Relaxed structures: Cc Cu2SiS3(010) on Pn-3m Cu2O(110)

2 cells of Cu2SiS3(010) on 3 of Cu2O(110), with [101] along [1-11]; the film is strained by +2.1% and −0.1% in the plane and −1.0% along its normal. The learned potential PET-MAD placed the film on the substrate, for up to three pairs of terminations. DFT then relaxed up to 6 Å on each side of the interface, with the rest of the substrate held and the rest of the film rigid, and the same atoms of each slab alone.

The interface (128 Cu, 48 O, 48 S and 16 Si atoms), relaxed in r2SCAN+rVV10:
240
Lattice="4.2398 5.996 0 -8.4796 5.996 0 0 0 60.48" pbc="T T F"
Cu -2.422 3.002 7.844
Cu 1.818 3.002 7.844
Cu -2.422 8.998 7.844
O -4.191 3.002 8.496
O 0.049 3.002 8.496
O -6.235 6.001 8.526
O -1.995 6.001 8.526
O 2.245 6.001 8.526
O -4.191 8.998 8.496
Cu -0.877 1.411 8.655
Cu -5.115 4.595 8.659
Cu -0.875 4.595 8.659
Cu -5.117 7.407 8.655
Cu -0.877 7.407 8.655
Cu -5.115 10.591 8.659
Cu -7.337 6.001 9.973
Cu -3.097 6.001 9.973
Cu 1.143 6.001 9.973
Cu -3.316 2.997 10.159
Cu 0.923 2.997 10.159
Cu -3.316 8.993 10.159
Cu -1 1.518 11.516
O -2.087 3.004 11.539
Cu -5.236 4.486 11.51
Cu -0.996 4.486 11.51
O -8.429 6.001 11.473
O -4.189 6.001 11.473
O 0.05 6.001 11.473
Cu -5.24 7.514 11.516
Cu -1 7.514 11.516
O -6.327 9 11.539
O -2.087 9 11.539
Cu -5.236 10.482 11.51
Cu -3.18 2.998 12.995
Cu 1.06 2.998 12.995
Cu -7.42 5.996 12.995
Cu -3.18 5.996 12.995
Cu 1.06 5.996 12.995
Cu -3.18 8.994 12.995
Cu -1.06 1.499 14.494
O -4.24 2.998 14.494
O 0 2.998 14.494
Cu -5.3 4.497 14.494
Cu -1.06 4.497 14.494
Cu 3.18 4.497 14.494
O -6.36 5.996 14.494
O -2.12 5.996 14.494
O 2.12 5.996 14.494
Cu -5.3 7.495 14.494
Cu -1.06 7.495 14.494
O -4.24 8.994 14.494
Cu -3.18 2.998 15.993
Cu 1.06 2.998 15.993
Cu -7.42 5.996 15.993
Cu -3.18 5.996 15.993
Cu 1.06 5.996 15.993
Cu -3.18 8.994 15.993
O 0 0 17.492
Cu -1.06 1.499 17.492
O -2.12 2.998 17.492
O 2.12 2.998 17.492
Cu -5.3 4.497 17.492
Cu -1.06 4.497 17.492
Cu 3.18 4.497 17.492
O -4.24 5.996 17.492
O 0 5.996 17.492
Cu -5.3 7.495 17.492
Cu -1.06 7.495 17.492
O -2.12 8.994 17.492
Cu -3.18 2.998 18.991
Cu 1.06 2.998 18.991
Cu -7.42 5.996 18.991
Cu -3.18 5.996 18.991
Cu 1.06 5.996 18.991
Cu -3.18 8.994 18.991
Cu -1.06 1.499 20.49
O -4.24 2.998 20.49
O 0 2.998 20.49
Cu -5.3 4.497 20.49
Cu -1.06 4.497 20.49
Cu 3.18 4.497 20.49
O -6.36 5.996 20.49
O -2.12 5.996 20.49
O 2.12 5.996 20.49
Cu -5.3 7.495 20.49
Cu -1.06 7.495 20.49
O -4.24 8.994 20.49
Cu -3.18 2.998 21.988
Cu 1.06 2.998 21.988
Cu -7.42 5.996 21.988
Cu -3.18 5.996 21.988
Cu 1.06 5.996 21.988
Cu -3.18 8.994 21.988
O 0 0 23.488
Cu -1.06 1.499 23.488
O -2.12 2.998 23.488
O 2.12 2.998 23.488
Cu -5.3 4.497 23.488
Cu -1.06 4.497 23.488
Cu 3.18 4.497 23.488
O -4.24 5.996 23.488
O 0 5.996 23.488
Cu -5.3 7.495 23.488
Cu -1.06 7.495 23.488
O -2.12 8.994 23.488
Cu -3.18 2.998 24.986
Cu 1.06 2.998 24.986
Cu -7.42 5.996 24.986
Cu -3.18 5.996 24.986
Cu 1.06 5.996 24.986
Cu -3.18 8.994 24.986
O -0.043 2.974 26.441
O -2.07 6.021 26.442
Cu -5.317 7.498 26.444
O -4.285 9.013 26.434
Cu -1.103 1.485 26.484
O -4.154 3.015 26.534
Cu -5.239 4.502 26.5
Cu -1.065 4.491 26.451
Cu 3.126 4.506 26.459
O -6.34 5.976 26.456
O 2.061 6.001 26.511
Cu -0.997 7.521 26.483
Cu -3.096 9.07 27.832
Cu -7.469 6.02 27.916
Cu -3.181 6.088 27.903
Cu 0.987 2.963 27.961
Cu 0.967 5.926 27.997
Cu -3.167 2.964 28.107
Cu 3.059 4.454 29.239
Cu -1.001 7.51 29.246
O -1.93 9.062 29.201
Cu -5.238 4.626 29.314
Cu -5.451 7.582 29.323
O 4.131 5.946 29.365
O -4.251 6.202 29.373
Cu -1.224 1.413 29.461
O 1.958 3.025 29.47
Cu -1.2 4.356 29.549
O -0.16 5.884 29.458
O -2.251 2.89 29.665
Cu -7.312 5.236 30.569
Cu -3.039 7.026 30.559
Cu 1.093 5.369 30.727
S 0.326 1.793 32.13
S -4.08 4.611 32.137
S -1.933 7.938 32.199
Si -1.943 10.172 32.16
S 2.401 4.631 32.301
Si 0.383 3.875 32.428
Cu 2.657 6.823 32.731
Cu -3.783 6.7 32.832
S -0.835 4.717 33.934
Cu -3.025 4.088 34.038
Cu -0.909 6.994 34.01
S -2.855 10.766 34.043
Cu -7.293 7.02 34.098
S 1.252 7.781 34.216
S -5.109 7.79 34.267
Cu -4.936 10.079 34.291
Cu 0.13 4.072 35.894
Si -4.169 6.944 35.943
Si 2.168 6.954 35.921
Cu -1.908 10.032 35.944
S 0.039 1.752 36.005
S -4.029 4.845 35.951
S 2.263 4.848 35.974
S -2.046 7.728 35.987
S -5.264 7.758 37.697
S 1.096 7.758 37.697
Cu -3.028 4.079 37.822
S -0.884 4.85 37.781
Si -7.358 6.944 37.788
Si -0.998 6.944 37.788
Cu -5.148 10.075 37.822
S -3.004 10.846 37.781
S 0.198 1.785 39.478
Cu -4.085 7.074 39.55
Cu 2.274 7.074 39.55
S -1.922 7.781 39.478
Cu 0.151 4.081 39.655
S -4.044 4.782 39.728
S 2.316 4.782 39.728
Cu -1.969 10.077 39.655
Si -3.118 3.943 41.417
Cu -7.267 7.078 41.383
Cu -0.907 7.078 41.383
S -5.122 7.846 41.425
S 1.238 7.846 41.425
Si -5.237 9.939 41.417
S -1.025 4.762 41.51
S -3.145 10.758 41.51
S -4.204 4.76 43.176
S 2.156 4.76 43.176
S 0.176 1.852 43.261
Si 0.062 3.946 43.267
Cu -4.088 7.077 43.301
Cu 2.272 7.077 43.301
S -1.944 7.848 43.261
Si -2.058 9.942 43.267
Cu -3.025 4.076 45.03
S -0.862 4.783 44.958
Cu -5.145 10.072 45.03
S -2.982 10.779 44.958
Cu -7.268 7.079 45.134
Cu -0.909 7.079 45.134
S -5.104 7.78 45.208
S 1.256 7.78 45.208
Cu 0.153 4.08 46.863
S -4.062 4.848 46.905
S 2.298 4.848 46.905
Si -4.177 6.941 46.897
Si 2.182 6.941 46.897
Cu -1.967 10.076 46.863
S 0.035 1.764 46.99
S -2.085 7.76 46.99
S -0.89 4.857 48.724
S -5.265 7.744 48.669
S 1.095 7.744 48.669
S -3.01 10.853 48.724
Cu -3.033 4.065 48.823
Si -7.374 6.957 48.765
Si -1.014 6.957 48.765
Cu -5.153 10.061 48.823
S 0.176 1.795 50.441
S -1.944 7.791 50.441
Cu -4.14 7.084 50.602
Cu 2.22 7.084 50.602
Cu 0.001 4.111 50.707
S -4.1 4.758 50.716
S 2.26 4.758 50.716
Cu -2.119 10.107 50.707
Cu -6.882 6.756 51.821
Cu -0.522 6.756 51.821
Si -2.658 3.791 51.875
Si -4.778 9.787 51.875
S -5.074 7.859 52.554
S 1.286 7.859 52.554
S -1.002 4.74 52.664
S -3.122 10.736 52.664

The strained slab of Cc Cu2SiS3(010) alone (32 Cu, 48 S and 16 Si atoms), relaxed in r2SCAN+rVV10:
96
Lattice="4.2398 5.996 0 -8.4796 5.996 0 0 0 34.56" pbc="T T F"
S -4.123 4.788 6.949
S 2.208 4.725 6.989
S 0.259 1.841 7.089
S -1.81 7.877 7.095
Si 0.551 3.771 7.803
Cu -3.644 6.809 7.777
Cu 2.675 6.756 7.785
Si -1.507 9.807 7.81
Cu -3.229 4.055 8.899
S -0.939 4.733 8.917
Cu -5.256 10.085 8.926
S -3.01 10.768 8.914
Cu -0.912 7.034 9.035
Cu -7.25 7.086 9.024
S -5.067 7.792 9.201
S 1.268 7.769 9.203
Cu 0.171 4.097 10.8
Cu -1.945 10.087 10.809
S -4.032 4.857 10.92
S 2.325 4.854 10.915
Si -4.155 6.958 10.893
Si 2.203 6.954 10.895
S 0.074 1.754 10.973
S -2.044 7.75 10.973
S -0.845 4.856 12.739
Si -7.319 6.949 12.746
Si -0.96 6.949 12.746
S -5.225 7.764 12.655
S 1.134 7.764 12.655
S -2.965 10.852 12.739
Cu -2.989 4.084 12.78
Cu -5.109 10.08 12.78
S 0.236 1.791 14.437
S -1.884 7.787 14.437
Cu -4.047 7.08 14.508
Cu 2.313 7.08 14.508
Cu 0.19 4.086 14.613
Cu -1.93 10.082 14.613
S -4.005 4.787 14.686
S 2.355 4.787 14.686
Cu -7.228 7.083 16.341
Cu -0.868 7.083 16.341
Si -3.079 3.949 16.375
S -5.083 7.851 16.383
S 1.277 7.851 16.383
Si -5.199 9.945 16.375
S -0.986 4.767 16.468
S -3.106 10.763 16.468
S -4.165 4.766 18.135
S 2.195 4.766 18.135
S 0.215 1.858 18.219
Si 0.1 3.951 18.226
S -1.905 7.854 18.219
Si -2.02 9.947 18.226
Cu -4.049 7.082 18.26
Cu 2.311 7.082 18.26
S -0.824 4.789 19.916
S -2.944 10.785 19.916
Cu -2.987 4.082 19.988
Cu -5.107 10.078 19.988
Cu -7.23 7.084 20.093
Cu -0.87 7.084 20.093
S -5.065 7.785 20.166
S 1.295 7.785 20.166
Cu 0.192 4.085 21.821
Cu -1.928 10.081 21.821
S 0.074 1.769 21.948
S -4.023 4.853 21.863
S 2.337 4.853 21.863
Si -4.139 6.947 21.855
Si 2.221 6.947 21.855
S -2.046 7.765 21.948
S -5.226 7.749 23.627
S 1.134 7.749 23.627
S -0.852 4.863 23.682
Si -7.335 6.962 23.723
Si -0.975 6.962 23.723
S -2.972 10.859 23.682
Cu -2.995 4.071 23.782
Cu -5.115 10.067 23.782
S 0.214 1.8 25.4
S -1.905 7.796 25.4
Cu -4.101 7.089 25.56
Cu 2.259 7.089 25.56
Cu 0.04 4.117 25.666
S -4.061 4.763 25.674
S 2.298 4.763 25.674
Cu -2.08 10.113 25.666
Si -2.619 3.796 26.833
Cu -6.844 6.761 26.779
Cu -0.484 6.761 26.779
Si -4.739 9.793 26.833
S -5.035 7.864 27.512
S 1.324 7.864 27.512
S -0.964 4.745 27.623
S -3.084 10.741 27.623
